Relaxed structures from a DFT study of an As dangling bond (backed by one As, one Ga and one In) near the interface of Al2O3 on As-terminated In0.5Ga0.5As(001)

They can include metastable forms and reference structures, such as a clean host or a free molecule. Learned potentials proposed many of the starting structures, and made any amorphous part.

A reaction's end (Al58As56Ga24H4In24O81, charge +1, net moment 1 μB), relaxed in r2SCAN:
247
Lattice="11.849 0 0 0 11.7451 0 -0.5169 -0.4714 31.2563" pbc="T T T"
As 10.935 10.96 0.12
As 7.981 2.163 0.17
As 4.161 4.744 0.209
As 7.974 7.421 0.222
H 5.274 5.772 0.32
As 0.982 0.836 0.381
As 10.732 4.931 0.413
As 0.708 6.649 0.468
H 8.915 8.548 0.606
As 3.973 9.879 0.659
Ga 9.055 0.164 1.596
In 5.815 2.976 1.627
In 11.79 2.943 1.745
In 6.063 8.7 1.655
In 11.652 8.901 1.681
Ga 2.655 5.823 1.842
Ga 9.013 5.893 1.888
Ga 2.682 11.565 1.901
As 7.586 10.34 3.034
As 4.204 1.429 3.066
As 7.428 4.43 3.148
As 4.21 7.332 3.116
As 10.172 1.56 3.267
As 1.539 4.265 3.332
As 10.196 7.452 3.344
As 1.43 10.102 3.372
In 5.875 -0.031 4.532
In 11.713 -0.021 4.716
Ga 2.945 2.846 4.725
Ga 8.74 2.966 4.694
In -0.076 5.853 4.704
In 5.8 5.855 4.653
Ga 2.933 8.738 4.741
Ga 8.779 8.878 4.712
As 7.398 1.434 6.102
As 10.127 4.407 6.149
As 7.385 7.361 6.109
As 4.296 10.273 6.102
As 1.528 1.408 6.15
As 4.268 4.346 6.157
As 1.539 7.283 6.174
As 10.139 10.269 6.204
Ga 2.888 -0.063 7.613
Ga 8.756 -0.014 7.617
In -0.105 2.897 7.593
In 5.84 2.871 7.65
Ga 2.862 5.793 7.619
Ga 8.746 5.878 7.598
In -0.095 8.754 7.638
In 5.817 8.788 7.646
As 4.226 1.4 9.102
As 10.138 1.427 9.055
As 1.481 4.356 9.075
As 7.41 4.391 9.082
As 4.213 7.266 9.059
As 10.114 7.303 9.089
As 1.514 10.226 9.083
As 7.416 10.264 9.097
In -0.123 -0.055 10.538
Ga 2.838 2.878 10.54
Ga 8.784 2.9 10.517
Ga 2.841 8.696 10.539
In 5.824 -0.056 10.613
In -0.171 5.78 10.552
In 5.764 5.808 10.58
Ga 8.762 8.787 10.575
As 1.442 1.453 11.991
As 7.43 1.482 12.019
As 10.128 4.279 12.048
As 1.423 7.246 11.993
As 7.368 7.294 12.007
As 4.243 10.119 11.988
As 10.149 10.239 12.042
As 4.181 4.31 12.055
Ga 2.837 -0.103 13.299
Ga 8.7 5.769 13.415
Ga 8.811 0.038 13.484
Ga 2.714 5.734 13.477
In -0.139 8.706 13.517
In -0.129 2.844 13.605
In 5.835 2.894 13.563
In 5.802 8.693 13.599
As 4.174 1.293 14.786
As 1.478 10.301 14.817
As 4.05 7.167 14.926
As 10.016 7.189 14.883
As 7.462 10.318 14.889
As 10.162 1.39 15.145
As 1.424 4.304 15.133
As 7.352 4.47 15.059
Ga 8.826 8.828 16.329
Ga 2.882 8.893 16.279
In 5.657 -0.168 16.36
Ga 2.807 2.571 16.4
Ga 8.721 2.969 16.469
In 11.551 5.812 16.502
In -0.06 -0.196 16.609
In 5.534 5.754 16.581
As 0.795 8.004 17.501
As 6.618 7.994 17.516
H 8.438 0.359 17.729
As 7.33 1.395 17.749
As 2.139 0.633 17.786
As 4.564 3.549 17.763
As 10.688 9.501 17.941
As 4.712 9.633 17.867
As 9.983 4.504 18.233
H 1.139 7.733 18.952
Al 2.969 3.911 19.439
O 9.535 11.431 19.748
O 1.361 4.611 19.754
O 6.832 5.85 19.822
Al -0.208 3.685 19.856
Al 6.874 7.791 19.919
O -0.055 1.893 19.969
Al 8.592 5.662 19.965
Al 1.534 1.007 20.091
Al 7.411 1.702 20.183
O 6.881 9.55 20.232
O 4.426 0.298 20.341
O 8.733 7.43 20.404
Al 10.349 0.975 20.498
O 9.089 2.27 20.516
Al 8.261 10.615 20.541
O 3.768 5.109 20.583
Al 5.543 10.758 20.598
O 2.694 2.464 20.684
O 6.034 2.743 20.712
Al 4.443 1.907 20.791
O 7.047 0.122 20.92
Al 5.426 5.688 20.876
Al 2.073 5.788 21.05
O 5.398 7.453 21.091
O 1.104 -0.179 21.287
O 2.572 7.467 21.419
O 11.09 3.814 21.575
O 8.692 4.899 21.591
O 0.325 6.34 21.605
Al 9.793 8.186 21.668
O 11.485 8.842 21.857
O 9.066 9.805 21.896
Al 9.289 3.263 22.002
Al 4.087 8.255 22.015
O 4.665 9.974 22.014
O 10.452 0.646 22.276
O 6.194 5.069 22.409
Al 1.021 7.797 22.405
Al 0.598 10.35 22.38
O 4.361 2.595 22.521
Al 6.129 3.269 22.466
O 1.92 4.704 22.509
O 7.744 2.487 22.635
Al 0.12 4.932 22.622
Al 2.643 3.131 22.715
Al 7.882 5.833 22.912
O 9.226 7.105 23.001
O 1.866 9.338 23.062
Al 9.682 10.766 23.238
Al 11.36 1.751 23.335
O 1.182 2.341 23.302
Al 4.728 10.91 23.576
O 5.83 0.681 23.737
O 10.054 2.915 23.653
O 4.038 7.655 23.723
O 11.357 10.659 23.845
O 8.408 -0.063 24.011
Al 7.423 1.4 23.993
O 3.47 0.444 24.129
O 1.174 7.226 24.107
O 7.028 6.967 24.249
O 6.068 3.085 24.319
O 11.38 5.099 24.313
Al 4.571 1.877 24.414
O 8.275 4.782 24.367
O 6.062 9.944 24.38
O 3.152 3.223 24.615
Al 8.742 7.643 24.64
Al 2.516 8.494 24.583
O 8.989 9.365 24.557
Al 5.326 7.111 24.783
Al 9.906 4.198 24.879
O 3.694 9.899 24.87
O -0.095 1.324 25.023
Al 7.643 10.375 24.982
Al 6.63 4.584 25.081
Al 1.466 2.321 25.202
O 5.05 5.405 25.265
Al 0.767 5.984 25.321
Al -0.192 -0.363 25.428
Al 2.949 -0.367 25.683
O 7.858 1.579 25.785
Al 3.544 4.534 25.799
O 2.428 5.825 25.946
O 9.482 6.908 25.999
Al 5.239 9.78 25.998
O 1.289 10.669 25.991
O 4.872 1.897 26.248
O 0.918 3.62 26.234
O 2.384 1.234 26.299
O 5.248 8.018 26.311
O 9.813 3.363 26.427
O 2.168 8.358 26.358
O 10.281 -0.058 26.525
Al 9.481 1.564 26.597
O 7.012 10.171 26.617
Al 6.503 2.262 26.697
O 6.782 4.019 26.72
O 0.248 6.61 26.91
O 4.329 11.038 26.907
Al 10.553 7.449 27.246
O 11.086 9.15 27.31
Al 1.067 9.462 27.371
Al 3.456 1.96 27.523
O 3.436 3.771 27.45
Al 2.089 6.881 27.485
Al 1.043 3.581 27.974
Al 5.154 7.526 28.03
Al 10.529 10.705 28.064
Al 9.638 3.633 28.256
Al 6.708 4.754 28.313
O 3.777 6.445 28.255
Al 7.565 9.954 28.297
O 6.821 1.925 28.36
O 9.322 1.868 28.365
O 6.542 6.486 28.36
O 0.379 11.034 28.442
O 8.277 8.418 28.511
O 1.765 2.044 28.647
O 8.908 11.077 28.643
O 11.29 4.023 28.679
O 1.627 5.204 28.708
O 1.714 8.354 28.717
Al 4.676 11.173 28.664
O 8.409 4.815 28.751
O 10.264 6.669 28.831
O 4.632 9.049 28.794
O 4.375 1.28 28.922
Al 3.566 4.81 28.968
Al 8.365 6.761 29.064
O 6.434 11.108 29.065
Al 7.938 0.766 29.173
O 5.37 4.017 29.182
O 2.898 10.961 29.218
Al 1.475 0.374 29.32
Al -0.159 5.646 29.366
Al 3.011 9.187 29.573
Al 5.643 2.289 29.659

A reaction's end (Al58As56Ga24H4In24O81, charge +1, net moment 1 μB), relaxed in r2SCAN:
247
Lattice="11.849 0 0 0 11.7451 0 -0.5169 -0.4714 31.2563" pbc="T T T"
As 7.992 2.155 0.16
As 4.162 4.758 0.21
As 8.427 7.805 0.228
H 5.287 5.775 0.32
As 1.025 0.843 0.414
As 10.706 4.906 0.394
As 0.712 6.586 0.449
As 10.944 10.998 0.609
As 3.843 9.578 0.746
In 6.266 8.786 1.29
In 5.786 3.014 1.642
Ga 8.806 0.285 1.73
In 11.763 2.963 1.768
Ga 8.978 5.999 1.78
In 11.657 8.696 1.795
Ga 2.661 5.833 1.864
Ga 2.725 11.469 1.906
As 4.191 1.41 3.047
As 4.197 7.446 2.997
As 7.429 4.49 3.098
As 7.51 10.322 3.055
As 10.149 1.591 3.3
As 1.533 4.265 3.339
As 10.155 7.363 3.44
As 1.39 10.102 3.402
In 5.836 -0.029 4.557
In 5.772 5.916 4.58
In 11.684 -0.011 4.743
Ga 2.937 2.839 4.715
Ga 8.709 3.019 4.7
Ga 2.915 8.733 4.728
Ga 8.767 8.888 4.724
In -0.071 5.812 4.77
As 7.375 1.457 6.095
As 4.264 4.378 6.114
As 7.355 7.37 6.104
As 4.264 10.269 6.114
As 1.516 1.417 6.155
As 10.104 4.397 6.193
As 1.537 7.289 6.189
As 10.112 10.28 6.221
Ga 2.87 -0.059 7.619
Ga 8.729 0.008 7.621
In -0.117 2.888 7.619
In 5.821 2.903 7.634
Ga 2.863 5.796 7.617
Ga 8.721 5.893 7.606
In -0.108 8.76 7.641
In 5.798 8.796 7.651
As 4.213 1.422 9.091
As 10.12 1.426 9.071
As 1.474 4.366 9.076
As 7.39 4.403 9.088
As 4.203 7.27 9.066
As 10.096 7.316 9.092
As 1.497 10.233 9.09
As 7.397 10.276 9.098
In -0.136 -0.053 10.55
Ga 2.828 2.889 10.541
Ga 8.769 2.912 10.521
In 11.667 5.791 10.548
Ga 2.828 8.703 10.54
In 5.807 -0.037 10.607
In 5.752 5.818 10.591
Ga 8.748 8.803 10.577
As 1.432 1.462 11.992
As 7.417 1.492 12.019
As 10.119 4.29 12.047
As 1.411 7.255 11.994
As 7.358 7.306 12.011
As 4.232 10.132 11.983
As 4.17 4.318 12.061
As 10.136 10.245 12.051
Ga 2.828 -0.094 13.299
Ga 8.694 5.781 13.415
Ga 8.8 0.051 13.485
Ga 2.704 5.745 13.478
In -0.148 8.714 13.521
In -0.136 2.856 13.604
In 5.829 2.905 13.566
In 5.791 8.709 13.598
As 4.169 1.301 14.784
As 1.471 10.31 14.818
As 4.041 7.181 14.926
As 10.009 7.197 14.886
As 7.453 10.331 14.89
As 10.156 1.401 15.143
As 1.418 4.316 15.133
As 7.349 4.481 15.059
Ga 8.818 8.839 16.326
Ga 2.877 8.907 16.282
In 5.65 -0.156 16.364
Ga 2.805 2.583 16.395
Ga 8.719 2.979 16.469
In 11.548 5.823 16.505
In -0.065 -0.184 16.607
In 5.529 5.765 16.575
As 0.789 8.016 17.504
As 6.614 8.003 17.513
H 8.437 0.367 17.726
As 2.139 0.642 17.776
As 7.33 1.405 17.75
As 4.569 3.557 17.752
As 10.681 9.514 17.936
As 4.71 9.643 17.871
As 9.99 4.51 18.236
H 1.13 7.746 18.956
Al 2.981 3.916 19.433
O 9.549 -0.294 19.747
O 1.374 4.619 19.753
O 6.845 5.857 19.816
Al -0.197 3.699 19.858
Al 6.888 7.799 19.912
O -0.043 1.909 19.965
Al 8.604 5.669 19.964
Al 1.545 1.022 20.081
Al 7.421 1.714 20.184
O 6.896 9.559 20.224
O 4.438 0.306 20.338
O 8.747 7.44 20.391
Al 10.36 0.997 20.495
O 9.097 2.287 20.52
Al 8.274 10.627 20.53
O 3.783 5.116 20.573
Al 5.555 10.764 20.589
O 2.709 2.471 20.674
O 6.043 2.753 20.713
Al 4.454 1.913 20.791
O 7.058 0.131 20.915
Al 5.44 5.695 20.868
Al 2.092 5.792 21.046
O 5.414 7.461 21.086
O 1.111 -0.168 21.27
O 2.591 7.471 21.413
O 11.108 3.816 21.585
O 8.7 4.908 21.591
O 0.345 6.341 21.604
Al 9.805 8.196 21.656
O -0.344 8.845 21.835
O 9.086 9.819 21.884
Al 9.297 3.276 22.011
Al 4.104 8.261 22.012
O 4.68 9.98 22.008
O 10.461 0.675 22.278
O 6.199 5.079 22.404
Al 1.038 7.805 22.391
Al 0.619 10.352 22.356
O 4.372 2.598 22.522
Al 6.137 3.28 22.468
O 1.946 4.716 22.51
O 7.752 2.497 22.638
Al 0.146 4.936 22.627
Al 2.663 3.143 22.725
Al 7.881 5.841 22.911
O 9.23 7.113 22.981
O 1.89 9.348 23.044
Al 9.704 10.798 23.211
Al 11.372 1.788 23.33
O 1.199 2.358 23.302
Al 4.741 10.915 23.57
O 5.843 0.684 23.739
O 10.063 2.944 23.668
O 4.056 7.66 23.723
O 11.376 10.657 23.815
O 8.421 -0.055 23.997
Al 7.433 1.408 23.992
O 3.483 0.447 24.133
O 1.185 7.252 24.099
O 7.041 6.983 24.25
O 6.072 3.094 24.322
O 11.409 5.108 24.316
Al 4.587 1.878 24.422
O 8.27 4.789 24.367
O 6.076 9.942 24.369
O 3.17 3.22 24.623
Al 8.767 7.643 24.627
Al 2.537 8.502 24.569
O 9.011 9.364 24.554
Al 5.342 7.119 24.791
Al 9.914 4.245 24.891
O 3.713 9.904 24.865
O -0.073 1.322 25.006
Al 7.662 10.374 24.955
Al 6.636 4.583 25.1
Al 1.487 2.312 25.206
O 5.058 5.413 25.277
Al 0.762 6.033 25.319
Al -0.169 -0.366 25.389
Al 2.968 -0.372 25.687
O 7.869 1.596 25.778
Al 3.549 4.533 25.808
O 2.416 5.811 25.942
O 9.554 6.853 25.929
Al 5.264 9.786 25.991
O 1.3 10.666 25.99
O 2.403 1.221 26.307
O 4.895 1.883 26.256
O 0.928 3.579 26.256
O 5.27 8.029 26.324
O 2.196 8.35 26.344
O 9.822 3.384 26.428
O 10.282 -0.048 26.469
Al 9.498 1.59 26.567
O 7.042 10.2 26.596
Al 6.52 2.265 26.714
O 6.782 4.026 26.744
O 0.254 6.631 26.921
O 4.339 11.016 26.922
Al 10.518 7.458 27.244
O 11.105 9.152 27.252
Al 1.085 9.435 27.35
Al 3.48 1.938 27.531
O 3.45 3.754 27.456
Al 2.096 6.873 27.48
Al 1.057 3.55 27.986
Al 5.155 7.529 28.045
Al 10.55 10.713 27.958
O 3.784 6.436 28.245
Al 7.637 9.914 28.25
O 9.337 1.848 28.341
Al 9.648 3.627 28.263
Al 6.724 4.779 28.342
O 8.406 8.374 28.302
O 6.839 1.895 28.371
O 6.547 6.511 28.412
O 0.365 11.018 28.458
O 1.784 2.014 28.666
O 11.306 4.003 28.684
O 1.641 5.186 28.705
O 1.722 8.347 28.704
O 8.98 11.032 28.681
Al 4.701 11.117 28.68
O 8.428 4.814 28.753
O 10.3 6.658 28.827
O 4.633 9.049 28.824
O 4.399 1.241 28.926
Al 3.578 4.801 28.968
O 6.49 11.053 29.046
Al 8.402 6.788 29.113
Al 7.96 0.727 29.163
O 5.386 3.999 29.184
Al 1.485 0.342 29.324
Al -0.136 5.64 29.331
O 2.908 10.935 29.265
Al 3.005 9.159 29.616
Al 5.65 2.271 29.655
H 10.216 10.115 30.433

A reaction's end (Al58As56Ga24H4In24O81, charge +1, net moment 1 μB), relaxed in r2SCAN:
247
Lattice="11.849 0 0 0 11.7451 0 -0.5169 -0.4714 31.2563" pbc="T T T"
As 10.935 10.958 0.1
As 7.989 2.18 0.177
As 4.077 4.644 0.185
As 7.829 7.18 0.203
H 5.158 5.697 0.327
As 0.989 0.825 0.381
As 10.714 4.897 0.412
As 0.685 6.621 0.466
As 4.016 9.884 0.658
Ga 9.057 0.159 1.583
In 5.808 2.954 1.625
In 6.091 8.655 1.649
In 11.782 2.92 1.748
In 11.638 8.89 1.653
Ga 2.626 5.781 1.835
Ga 9.016 5.85 1.912
Ga 2.689 11.544 1.897
As 7.592 10.322 3.014
As 4.196 1.413 3.068
As 4.202 7.297 3.09
As 7.414 4.4 3.165
As 10.166 1.537 3.27
As 1.516 4.243 3.343
As 10.178 7.453 3.322
As 1.423 10.077 3.351
In 5.868 -0.059 4.518
In 11.711 -0.049 4.708
Ga 2.935 2.828 4.729
Ga 8.725 2.936 4.7
In 5.784 5.837 4.652
In 11.751 5.846 4.693
Ga 2.924 8.707 4.72
Ga 8.768 8.867 4.707
As 1.518 1.387 6.147
As 7.385 1.401 6.102
As 10.113 4.393 6.141
As 7.375 7.346 6.102
As 4.284 10.247 6.086
As 4.257 4.328 6.159
As 1.526 7.265 6.164
As 10.132 10.251 6.202
Ga 2.882 -0.084 7.604
Ga 8.749 -0.035 7.617
In -0.115 2.884 7.585
In 5.832 2.85 7.646
Ga 2.85 5.777 7.614
Ga 8.735 5.862 7.594
In -0.102 8.736 7.636
In 5.807 8.773 7.639
As 10.13 1.414 9.049
As 4.218 1.38 9.098
As 1.472 4.339 9.072
As 7.4 4.375 9.077
As 4.203 7.252 9.053
As 10.106 7.285 9.085
As 1.507 10.209 9.079
As 7.407 10.245 9.094
In -0.128 -0.067 10.532
Ga 2.831 2.862 10.535
Ga 8.777 2.887 10.513
In 11.671 5.765 10.55
Ga 2.834 8.683 10.537
In 5.818 -0.07 10.611
In 5.756 5.795 10.574
Ga 8.755 8.772 10.572
As 1.436 1.44 11.989
As 7.424 1.47 12.016
As 10.122 4.264 12.046
As 1.418 7.233 11.991
As 7.36 7.28 12.003
As 4.237 10.106 11.987
As 10.143 10.227 12.036
As 4.175 4.296 12.051
Ga 2.833 -0.113 13.298
Ga 8.695 5.757 13.411
Ga 8.808 0.028 13.48
Ga 2.71 5.721 13.475
In -0.143 8.698 13.513
In -0.132 2.833 13.604
In 5.831 2.885 13.56
In 5.797 8.682 13.597
As 4.171 1.284 14.786
As 1.473 10.293 14.816
As 4.046 7.156 14.925
As 10.012 7.179 14.877
As 7.459 10.309 14.885
As 10.159 1.38 15.145
As 1.422 4.293 15.133
As 7.349 4.46 15.057
Ga 8.822 8.818 16.324
Ga 2.881 8.886 16.274
In 5.656 -0.176 16.36
Ga 2.806 2.561 16.403
Ga 8.719 2.961 16.468
In 11.549 5.806 16.497
In -0.061 -0.204 16.611
In 5.534 5.747 16.581
As 0.792 7.997 17.498
As 6.616 7.989 17.516
H 8.439 0.352 17.731
As 2.139 0.622 17.79
As 7.33 1.389 17.752
As 4.564 3.543 17.765
As 10.683 9.491 17.937
As 4.706 9.627 17.864
As 9.985 4.504 18.234
H 1.136 7.723 18.948
Al 2.976 3.922 19.441
O 9.551 11.439 19.749
O 1.369 4.623 19.756
O 6.841 5.861 19.826
Al -0.2 3.695 19.856
Al 6.882 7.802 19.919
O -0.045 1.904 19.972
Al 8.601 5.672 19.966
Al 1.542 1.015 20.095
Al 7.422 1.71 20.185
O 6.891 9.564 20.227
O 4.445 0.311 20.34
O 8.742 7.441 20.407
Al 10.359 0.985 20.5
O 9.099 2.279 20.519
Al 8.275 10.625 20.541
O 3.777 5.123 20.581
Al 5.561 10.773 20.609
O 2.704 2.474 20.683
O 6.05 2.755 20.714
Al 4.456 1.921 20.786
O 7.064 0.132 20.93
Al 5.436 5.701 20.88
Al 2.082 5.802 21.05
O 5.408 7.467 21.094
O 1.113 -0.167 21.295
O 2.582 7.481 21.422
O 11.1 3.826 21.576
O 8.704 4.91 21.592
O 0.335 6.353 21.607
Al 9.802 8.198 21.672
O -0.355 8.853 21.863
O 9.075 9.817 21.9
Al 9.3 3.274 22.003
Al 4.097 8.269 22.017
O 4.679 9.988 22.02
O 10.461 0.657 22.279
O 6.206 5.082 22.411
Al 1.031 7.809 22.41
Al 0.604 10.362 22.387
O 4.373 2.61 22.519
Al 6.142 3.281 22.468
O 1.931 4.717 22.508
O 7.756 2.5 22.641
Al 0.131 4.944 22.622
Al 2.655 3.143 22.712
Al 7.893 5.845 22.913
O 9.234 7.119 23.005
O 1.873 9.35 23.068
Al 9.688 10.778 23.245
Al 11.372 1.761 23.335
O 1.193 2.356 23.301
Al 4.74 10.926 23.583
O 5.842 0.698 23.742
O 10.067 2.925 23.654
O 4.048 7.671 23.725
O 11.364 10.672 23.852
O 8.42 -0.047 24.024
Al 7.435 1.416 24.002
O 3.482 0.46 24.131
O 1.187 7.235 24.111
O 6.08 3.103 24.323
O 11.389 5.112 24.313
O 7.036 6.975 24.255
Al 4.584 1.894 24.417
O 8.289 4.795 24.369
O 6.074 9.963 24.39
O 3.164 3.239 24.613
Al 8.748 7.657 24.645
Al 2.526 8.507 24.587
O 8.995 9.378 24.56
Al 5.333 7.125 24.786
Al 9.919 4.207 24.879
O 3.704 9.914 24.874
O -0.08 1.339 25.024
Al 7.655 10.39 24.995
Al 6.644 4.604 25.084
Al 1.478 2.339 25.199
O 5.06 5.419 25.265
Al 0.783 5.987 25.324
Al -0.182 -0.346 25.433
Al 2.959 -0.35 25.684
O 7.866 1.598 25.796
Al 3.556 4.548 25.797
O 2.446 5.845 25.949
O 9.483 6.933 26.011
Al 5.247 9.794 26.005
O 1.301 10.686 25.994
O 0.932 3.647 26.225
O 2.394 1.252 26.297
O 4.884 1.919 26.252
O 5.252 8.032 26.311
O 9.827 3.379 26.43
O 2.179 8.376 26.362
O 10.294 -0.037 26.532
Al 9.489 1.582 26.608
O 7.022 10.173 26.63
Al 6.512 2.289 26.706
O 6.794 4.046 26.726
O 0.259 6.623 26.911
O 4.34 11.059 26.909
Al 10.57 7.468 27.244
O 11.097 9.169 27.311
O 3.438 3.786 27.449
Al 1.078 9.481 27.376
Al 3.464 1.976 27.522
Al 2.105 6.898 27.486
Al 1.059 3.601 27.967
Al 5.168 7.546 28.031
Al 10.537 10.722 28.073
Al 9.653 3.657 28.261
Al 6.726 4.788 28.318
O 3.795 6.461 28.264
Al 7.573 9.98 28.314
O 9.33 1.896 28.373
O 6.827 1.958 28.371
O 6.569 6.523 28.354
O 0.39 11.049 28.445
O 1.769 2.059 28.642
O 8.296 8.457 28.568
O 8.914 11.111 28.641
O 11.307 4.049 28.674
O 1.641 5.232 28.698
O 1.727 8.37 28.721
Al 4.685 11.196 28.667
O 8.429 4.845 28.752
O 10.285 6.698 28.836
O 4.647 9.07 28.791
O 4.383 1.302 28.923
Al 3.579 4.821 28.967
Al 8.395 6.794 29.084
O 6.441 11.137 29.07
Al 7.945 0.796 29.178
O 5.377 4.051 29.18
O 2.909 10.978 29.222
Al 1.484 0.39 29.321
Al -0.133 5.673 29.349
Al 3.027 9.204 29.575
Al 5.643 2.319 29.666
H 6.39 5.579 31.063

A reaction's end (Al58As56Ga24H4In24O81, charge +1, net moment 1 μB), relaxed in r2SCAN:
247
Lattice="11.849 0 0 0 11.7451 0 -0.5169 -0.4714 31.2563" pbc="T T T"
H 6.661 0.593 0.106
As 0.977 0.725 0.247
As 7.524 1.842 0.159
As 4.119 4.727 0.195
As 8.26 7.764 0.285
As 9.728 9.804 0.299
As 10.671 4.831 0.426
H 5.19 5.797 0.35
As 0.651 6.528 0.488
As 4.076 9.947 0.64
In 0.003 2.754 1.571
In 6.047 8.574 1.655
In 5.709 3.106 1.785
In 11.589 8.702 1.813
Ga 2.67 11.648 1.759
Ga 2.585 5.696 1.869
Ga 9.086 5.975 1.907
Ga 9.029 11.172 2.174
As 4.191 1.384 3.114
As 10.126 1.381 3.143
As 4.155 7.226 3.112
As 7.472 4.467 3.16
As 1.447 4.108 3.329
As 1.442 10.097 3.254
As 7.308 10.045 3.429
As 10.22 7.315 3.558
Ga 8.724 2.824 4.641
In 5.718 -0.06 4.717
Ga 2.894 2.765 4.748
In 5.757 5.786 4.68
Ga 2.846 8.668 4.694
In 11.693 11.629 4.693
In -0.077 5.654 4.81
Ga 8.735 8.671 4.928
As 7.378 1.372 6.139
As 1.483 1.306 6.172
As 10.073 4.232 6.188
As 4.228 4.265 6.178
As 1.514 7.197 6.186
As 4.167 10.156 6.169
As 10.134 10.191 6.244
As 7.313 7.192 6.255
Ga 8.744 -0.089 7.647
In 11.717 2.779 7.639
Ga 2.846 5.729 7.642
In 5.804 2.803 7.68
Ga 8.711 5.717 7.667
In -0.115 8.66 7.668
In 5.753 8.715 7.701
Ga 2.808 11.587 7.67
As 4.187 1.318 9.119
As 10.108 1.339 9.11
As 1.454 4.281 9.086
As 4.172 7.188 9.114
As 10.085 7.202 9.105
As 1.462 10.132 9.145
As 7.383 10.195 9.113
As 7.367 4.282 9.155
In -0.157 -0.136 10.589
In 5.796 -0.122 10.634
Ga 2.813 2.812 10.554
Ga 8.76 2.812 10.568
In 5.736 5.741 10.624
In 11.662 5.704 10.573
Ga 2.809 8.622 10.59
Ga 8.733 8.708 10.582
As 1.42 1.391 12.011
As 1.393 7.172 12.029
As 7.342 7.236 12.031
As 4.22 10.057 12.017
As 7.4 1.407 12.054
As 4.151 4.241 12.081
As 10.11 4.212 12.075
As 10.108 10.162 12.068
Ga 2.82 -0.154 13.32
Ga 8.687 5.716 13.427
Ga 8.79 -0.023 13.508
Ga 2.696 5.671 13.505
In -0.162 8.653 13.537
In -0.138 2.789 13.628
In 5.819 2.844 13.584
In 5.785 8.642 13.628
As 4.157 1.249 14.802
As 1.452 10.256 14.831
As 4.029 7.114 14.948
As 9.992 7.145 14.895
As 7.442 10.274 14.913
As 7.338 4.428 15.069
As 10.15 1.34 15.161
As 1.411 4.252 15.159
Ga 8.807 8.784 16.341
Ga 2.865 8.857 16.286
In 5.641 -0.202 16.377
Ga 2.795 2.521 16.42
Ga 8.715 2.933 16.472
In 11.544 5.784 16.501
In -0.072 -0.236 16.633
In 5.531 5.715 16.597
As 0.778 7.97 17.515
As 6.596 7.972 17.512
H 8.429 0.331 17.733
As 2.138 0.584 17.795
As 7.324 1.37 17.756
As 4.565 3.506 17.774
As 4.684 9.604 17.872
As 10.668 9.462 17.952
As 9.979 4.505 18.232
H 1.115 7.687 18.966
Al 2.987 3.959 19.43
O 9.584 -0.26 19.728
O 1.383 4.665 19.738
Al -0.186 3.738 19.848
O 6.856 5.89 19.817
Al 6.9 7.838 19.906
O -0.02 1.95 19.953
Al 8.613 5.703 19.95
Al 1.561 1.055 20.082
Al 7.449 1.743 20.181
O 6.918 9.608 20.186
O 4.492 0.363 20.303
O 8.756 7.475 20.387
Al 10.384 1.035 20.479
O 9.122 2.323 20.505
Al 8.306 10.664 20.509
O 3.796 5.166 20.555
Al 5.594 10.818 20.588
Al 4.487 1.978 20.737
O 2.72 2.511 20.666
O 6.087 2.803 20.694
O 7.099 0.165 20.93
Al 5.453 5.744 20.869
Al 2.102 5.845 21.03
O 5.432 7.51 21.083
O 1.129 -0.119 21.282
O 2.603 7.522 21.398
O 11.127 3.86 21.573
O 8.725 4.948 21.576
O 0.357 6.392 21.595
Al 9.828 8.238 21.643
O -0.327 8.894 21.838
O 9.105 9.86 21.869
Al 9.321 3.316 21.995
Al 4.114 8.318 21.994
O 4.702 10.035 21.987
O 10.478 0.717 22.26
Al 6.167 3.325 22.449
O 6.226 5.127 22.399
Al 1.055 7.851 22.388
Al 0.636 10.4 22.362
O 4.402 2.655 22.486
O 1.962 4.761 22.485
O 7.78 2.54 22.625
Al 0.163 4.983 22.613
Al 2.684 3.184 22.687
Al 7.917 5.889 22.89
O 9.262 7.156 22.972
O 1.911 9.393 23.033
Al 9.726 10.839 23.199
Al 11.391 1.827 23.312
O 1.215 2.409 23.277
Al 4.771 10.972 23.547
O 5.874 0.739 23.731
O 10.084 2.984 23.654
O 4.071 7.715 23.701
O 11.396 10.722 23.815
O 8.455 -0.003 23.994
Al 7.464 1.458 23.984
O 3.512 0.505 24.086
O 1.202 7.3 24.096
O 7.069 7.02 24.238
O 6.102 3.154 24.304
O 8.307 4.841 24.348
O 11.423 5.162 24.301
O 6.108 9.988 24.336
Al 4.61 1.94 24.391
O 9.042 9.411 24.522
O 3.188 3.29 24.584
Al 8.797 7.69 24.617
Al 2.554 8.56 24.562
Al 5.363 7.178 24.759
O 3.741 9.959 24.831
Al 9.94 4.281 24.874
Al 7.693 10.416 24.928
O -0.061 1.395 24.997
Al 6.658 4.664 25.054
Al 1.498 2.391 25.171
O 5.074 5.476 25.236
Al 0.786 6.069 25.316
Al -0.147 -0.294 25.39
Al 2.994 -0.306 25.639
O 7.893 1.661 25.773
Al 3.569 4.607 25.766
O 2.451 5.896 25.93
O 9.568 6.934 25.948
O 1.333 10.729 25.944
Al 5.296 9.837 25.958
O 2.422 1.292 26.244
O 4.909 1.97 26.222
O 0.952 3.683 26.212
O 5.299 8.08 26.294
O 2.222 8.433 26.342
O 9.845 3.444 26.427
O 10.312 0.025 26.482
Al 9.518 1.652 26.57
O 7.085 10.226 26.565
Al 6.533 2.359 26.674
O 6.806 4.122 26.706
O 4.39 11.101 26.849
O 0.282 6.693 26.914
Al 10.561 7.533 27.243
O 11.137 9.226 27.272
O 3.479 3.845 27.415
Al 1.122 9.544 27.354
Al 3.468 2.029 27.476
Al 2.125 6.962 27.465
Al 1.073 3.64 27.95
Al 5.19 7.602 28.019
Al 10.602 10.796 27.989
O 3.812 6.519 28.242
Al 7.683 9.991 28.225
O 6.858 2.039 28.348
Al 9.666 3.705 28.261
Al 6.736 4.852 28.307
O 8.414 8.44 28.323
O 9.337 1.928 28.352
O 6.577 6.585 28.421
O 0.438 11.111 28.397
O 1.819 2.115 28.587
Al 4.729 11.22 28.599
O 11.326 4.082 28.67
O 1.666 5.266 28.692
O 1.762 8.423 28.702
O 9.015 11.117 28.678
O 4.403 1.328 28.845
O 8.436 4.891 28.757
O 10.322 6.726 28.832
O 4.691 9.136 28.767
Al 3.59 4.875 28.937
O 6.527 11.173 28.944
Al 7.952 0.803 29.098
Al 8.428 6.85 29.085
O 5.386 4.113 29.168
O 2.954 11.016 29.16
Al 1.54 0.454 29.328
Al -0.103 5.708 29.335
Al 5.611 2.371 29.594
Al 3.063 9.262 29.557
